Relaxed structures: Im-3m Mo(110) on C2/m Hf2Te(001)

12 cells of Mo(110) on 3 of Hf2Te(001), with [001] along [1-30]; the film is strained by +2.7% and −1.8% in the plane and −0.4% along its normal. The learned potential PET-MAD placed the film on the substrate, for up to three pairs of terminations. DFT then relaxed up to 6 Å on each side of the interface, with the rest of the substrate held and the rest of the film rigid, and the same atoms of each slab alone.

The interface (Hf48Mo72Te24), relaxed in r2SCAN+rVV10:
144
Lattice="-5.6021 -7.5784 0 5.6021 -7.5784 0 0 0 44.8" pbc="T T F"
Te 0 -13.094 7.022
Te -1.867 -5.516 7.022
Te 1.868 -5.516 7.022
Hf -1.869 -10.977 7.417
Hf 1.865 -10.977 7.417
Hf -0.002 -3.398 7.417
Te -3.733 -8.817 7.703
Te 0.001 -8.817 7.703
Te 3.736 -8.817 7.703
Hf -3.735 -6.247 9.236
Hf 0 -6.247 9.236
Hf 3.735 -6.247 9.236
Hf -0.001 -11.352 9.68
Hf -1.868 -3.774 9.68
Hf 1.866 -3.774 9.68
Hf -1.867 -8.895 10.035
Hf 1.868 -8.895 10.035
Hf 0 -1.317 10.035
Hf 0 -13.929 11.593
Hf -1.867 -6.351 11.593
Hf 1.867 -6.351 11.593
Hf -1.867 -11.478 11.994
Hf 1.867 -11.478 11.994
Hf 0 -3.9 11.994
Hf -3.735 -9.036 12.4
Hf 0 -9.036 12.4
Hf 3.735 -9.036 12.4
Te -3.735 -6.419 13.854
Te 0 -6.419 13.854
Te 3.735 -6.419 13.854
Te -1.867 -9.675 14.542
Te 1.867 -9.675 14.542
Te 0 -2.097 14.542
Hf 0 -11.891 14.567
Hf -1.867 -4.313 14.567
Hf 1.867 -4.313 14.567
Te 0 -13.209 17.137
Hf -1.867 -10.993 17.113
Hf 1.867 -10.993 17.113
Te -1.867 -5.63 17.137
Te 1.867 -5.63 17.137
Hf 0 -3.414 17.113
Te -3.735 -8.887 17.825
Te 0 -8.887 17.825
Te 3.735 -8.887 17.825
Hf -3.735 -6.27 19.279
Hf 0 -6.27 19.279
Hf 3.735 -6.27 19.279
Hf 0 -11.406 19.685
Hf -1.867 -3.828 19.685
Hf 1.867 -3.828 19.685
Hf -1.867 -8.955 20.087
Hf 1.867 -8.955 20.087
Hf 0 -1.376 20.087
Hf 1.85 -6.305 21.642
Hf 0.032 -13.863 21.702
Hf -1.854 -6.311 21.667
Hf 1.926 -11.47 22.015
Hf -1.927 -11.409 22.035
Hf 0.006 -3.83 22.018
Hf -0.022 -9.031 22.407
Hf -3.731 -8.896 22.428
Hf 3.739 -8.927 22.39
Te 0.017 -6.499 23.943
Te 3.669 -6.344 23.954
Te -3.656 -6.391 24.125
Hf 0.023 -11.894 24.517
Te 1.917 -9.646 24.487
Te -0.029 -1.86 24.548
Te -1.883 -9.706 24.629
Hf -1.697 -4.262 24.558
Hf 1.692 -4.267 24.559
Mo 0.475 -5.84 26.795
Mo 3.333 -5.825 26.819
Mo 0.479 -13.421 26.93
Mo 2.357 -10.916 26.941
Mo -4.181 -8.362 26.939
Mo 4.244 -8.355 26.945
Mo -2.362 -5.845 26.901
Mo -0.381 -3.336 26.927
Mo -3.153 -10.871 27
Mo -0.402 -10.848 27.008
Mo -1.385 -8.332 27.032
Mo 1.433 -8.337 26.98
Mo -1.349 -12.16 29.103
Mo 1.426 -12.15 29.108
Mo -2.29 -9.599 29.144
Mo 0.516 -9.592 29.13
Mo 3.314 -9.618 29.085
Mo -3.229 -7.094 29.105
Mo -0.425 -7.068 29.094
Mo 2.376 -7.08 29.052
Mo 5.171 -7.111 29.069
Mo -1.368 -4.568 29.079
Mo 1.446 -4.585 29.079
Mo 0.529 -2.038 29.09
Mo 0.511 -13.405 31.308
Mo -0.423 -10.883 31.31
Mo 2.381 -10.881 31.3
Mo -4.166 -8.351 31.304
Mo -1.36 -8.351 31.313
Mo 4.244 -8.354 31.291
Mo 1.451 -8.349 31.301
Mo -2.293 -5.819 31.306
Mo 0.503 -5.828 31.291
Mo 3.31 -5.833 31.292
Mo -0.415 -3.308 31.297
Mo 2.378 -3.315 31.309
Mo -1.357 -12.14 33.521
Mo 1.444 -12.14 33.521
Mo -2.291 -9.614 33.521
Mo 0.51 -9.614 33.521
Mo 3.311 -9.614 33.521
Mo -3.224 -7.087 33.521
Mo -0.423 -7.087 33.521
Mo 2.378 -7.087 33.521
Mo 5.179 -7.087 33.521
Mo -1.357 -4.561 33.521
Mo 1.444 -4.561 33.521
Mo 0.51 -2.035 33.521
Mo 0.511 -13.403 35.741
Mo -0.423 -10.877 35.741
Mo 2.378 -10.877 35.741
Mo -4.158 -8.35 35.741
Mo -1.357 -8.35 35.741
Mo 1.444 -8.35 35.741
Mo 4.245 -8.35 35.741
Mo -2.29 -5.824 35.741
Mo 0.511 -5.824 35.741
Mo 3.312 -5.824 35.741
Mo -0.423 -3.298 35.741
Mo 2.378 -3.298 35.741
Mo -1.358 -12.136 37.84
Mo 1.443 -12.136 37.84
Mo -2.292 -9.61 37.84
Mo 0.509 -9.61 37.84
Mo 3.31 -9.61 37.84
Mo -3.225 -7.084 37.84
Mo -0.424 -7.084 37.84
Mo 2.377 -7.084 37.84
Mo 5.178 -7.084 37.84
Mo -1.358 -4.558 37.84
Mo 1.443 -4.558 37.84
Mo 0.509 -2.032 37.84

The strained slab of Im-3m Mo(110) alone (Mo72), relaxed in r2SCAN+rVV10:
72
Lattice="-5.6021 -7.5784 0 5.6021 -7.5784 0 0 0 24" pbc="T T F"
Mo 0.513 -13.414 6.567
Mo -0.421 -10.888 6.567
Mo 2.38 -10.888 6.567
Mo -4.155 -8.362 6.567
Mo -1.354 -8.362 6.567
Mo 1.447 -8.362 6.567
Mo 4.248 -8.362 6.567
Mo -2.288 -5.836 6.567
Mo 0.513 -5.836 6.567
Mo 3.314 -5.836 6.567
Mo -0.421 -3.309 6.567
Mo 2.38 -3.31 6.567
Mo -1.354 -12.151 8.666
Mo 1.447 -12.151 8.666
Mo -2.288 -9.625 8.666
Mo 0.513 -9.625 8.666
Mo 3.315 -9.625 8.666
Mo -3.221 -7.099 8.666
Mo -0.42 -7.099 8.666
Mo 2.381 -7.099 8.666
Mo 5.182 -7.099 8.666
Mo -1.354 -4.573 8.666
Mo 1.447 -4.573 8.666
Mo 0.513 -2.047 8.666
Mo 0.513 -13.414 10.886
Mo -0.421 -10.888 10.886
Mo 2.38 -10.888 10.886
Mo -4.155 -8.362 10.886
Mo -1.354 -8.362 10.886
Mo 1.447 -8.362 10.886
Mo 4.248 -8.362 10.886
Mo -2.288 -5.836 10.886
Mo 0.513 -5.836 10.886
Mo 3.314 -5.836 10.886
Mo -0.421 -3.309 10.886
Mo 2.38 -3.31 10.886
Mo -1.354 -12.151 13.099
Mo 1.447 -12.151 13.099
Mo -2.288 -9.625 13.099
Mo 0.513 -9.625 13.099
Mo 3.314 -9.625 13.099
Mo -3.221 -7.099 13.099
Mo -0.42 -7.099 13.099
Mo 2.381 -7.099 13.099
Mo 5.182 -7.099 13.099
Mo -1.354 -4.573 13.099
Mo 1.447 -4.573 13.099
Mo 0.513 -2.046 13.099
Mo 0.514 -13.414 15.32
Mo -0.42 -10.888 15.32
Mo 2.381 -10.888 15.32
Mo -4.155 -8.362 15.32
Mo -1.354 -8.362 15.32
Mo 1.447 -8.362 15.32
Mo 4.248 -8.362 15.32
Mo -2.287 -5.836 15.32
Mo 0.514 -5.836 15.32
Mo 3.315 -5.836 15.32
Mo -0.42 -3.31 15.32
Mo 2.381 -3.31 15.32
Mo -1.355 -12.148 17.418
Mo 1.446 -12.148 17.418
Mo -2.289 -9.622 17.418
Mo 0.512 -9.622 17.418
Mo 3.313 -9.622 17.418
Mo -3.223 -7.096 17.418
Mo -0.421 -7.096 17.418
Mo 2.38 -7.096 17.418
Mo 5.181 -7.096 17.418
Mo -1.355 -4.569 17.418
Mo 1.446 -4.569 17.418
Mo 0.512 -2.043 17.418
